Relaxed crystal structures

La2OTe2 (Pnma), relaxed in r2SCAN:
{"group": "Pnma", "cell": {"a": 17.594, "b": 4.365, "c": 7.851}, "sites": [["La", "4c", 0.0347, 0.25, 0.816], ["La", "4c", 0.1558, 0.25, 0.2378], ["Te", "4c", 0.8227, 0.25, 0.0558], ["Te", "4c", 0.9019, 0.25, 0.5038], ["O", "4c", 0.0316, 0.25, 0.1202]]}

La2OTe2 (P21/c), relaxed in r2SCAN:
{"group": "P2_1/c", "cell": {"a": 10.642, "b": 6.694, "c": 8.255, "beta": 91.2}, "sites": [["La", "4e", 0.0723, 0.1445, 0.1693], ["La", "4e", 0.3143, 0.95, 0.8378], ["Te", "4e", 0.1571, 0.6122, 0.0138], ["Te", "4e", 0.3804, 0.0923, 0.1982], ["O", "4e", 0.1077, 0.0895, 0.8805]]}

La2OSe2 (P21/c), relaxed in r2SCAN:
{"group": "P2_1/c", "cell": {"a": 9.859, "b": 7.154, "c": 7.514, "beta": 89.95}, "sites": [["La", "4e", 0.0744, 0.1115, 0.1986], ["La", "4e", 0.3238, 0.9753, 0.806], ["Se", "4e", 0.1598, 0.6642, -0.0057], ["Se", "4e", 0.3829, 0.1399, 0.1635], ["O", "4e", 0.1098, 0.1066, 0.8675]]}

La2OTe2 (Ibam), relaxed in r2SCAN:
{"group": "Ibam", "cell": {"a": 6.908, "b": 13.026, "c": 6.335}, "sites": [["La", "8j", 0.1869, 0.0992, 0], ["Te", "8j", 0.1712, 0.3525, 0], ["O", "4a", 0, 0, 0.25]]}

La2OTe2 (Ibam), relaxed in PBEsol:
{"group": "Ibam", "cell": {"a": 6.755, "b": 12.887, "c": 6.25}, "sites": [["La", "8j", 0.188, 0.1, 0], ["Te", "8j", 0.1717, 0.3516, 0], ["O", "4a", 0, 0, 0.25]]}

La2SiTe2 (P21/m), relaxed in r2SCAN:
{"group": "P2_1/m", "cell": {"a": 4.531, "b": 4.273, "c": 17.309, "beta": 87.13}, "sites": [["La", "2e", 0.3148, 0.25, 0.1261], ["La", "2e", 0.7721, 0.75, 0.3853], ["Te", "2e", 0.7999, 0.75, 0.2049], ["Te", "2e", 0.2662, 0.25, 0.4157], ["Si", "2e", 0.8578, 0.25, -0.0015]]}

La2SnTe2 (P4/nmm), relaxed in r2SCAN:
{"group": "P4/nmm", "origin": 2, "cell": {"a": 4.479, "c": 16.924}, "sites": [["La", "2c", 0.25, 0.25, 0.1564], ["La", "2c", 0.25, 0.25, 0.5978], ["Sn", "2a", 0.75, 0.25, 0], ["Te", "2c", 0.25, 0.25, 0.3983], ["Te", "2c", 0.25, 0.25, 0.7844]]}

La2Po2O (Ibam), relaxed in r2SCAN:
{"group": "Ibam", "cell": {"a": 7.048, "b": 13.321, "c": 6.415}, "sites": [["La", "8j", 0.1817, 0.0969, 0], ["Po", "8j", 0.1708, 0.3517, 0], ["O", "4a", 0, 0, 0.25]]}

La2OTe2 (C2/m), relaxed in r2SCAN:
{"group": "C2/m", "cell": {"a": 13.518, "b": 4.335, "c": 10.422, "beta": 93.04}, "sites": [["La", "4i", 0.1476, 0, 0.9292], ["La", "4i", 0.1943, 0, 0.3114], ["Te", "4i", 0.4451, 0, 0.837], ["Te", "4i", 0.1411, 0, 0.6136], ["O", "4i", 0.2679, 0, 0.1041]]}

La2OTe2 (Pmmn), relaxed in r2SCAN:
{"group": "Pmmn", "origin": 2, "cell": {"a": 4.225, "b": 4.406, "c": 15.485}, "sites": [["La", "2a", 0.25, 0.25, 0.1451], ["La", "2b", 0.25, 0.75, 0.4284], ["O", "2a", 0.25, 0.25, 0.499], ["Te", "2a", 0.25, 0.25, 0.9218], ["Te", "2b", 0.25, 0.75, 0.6956]]}
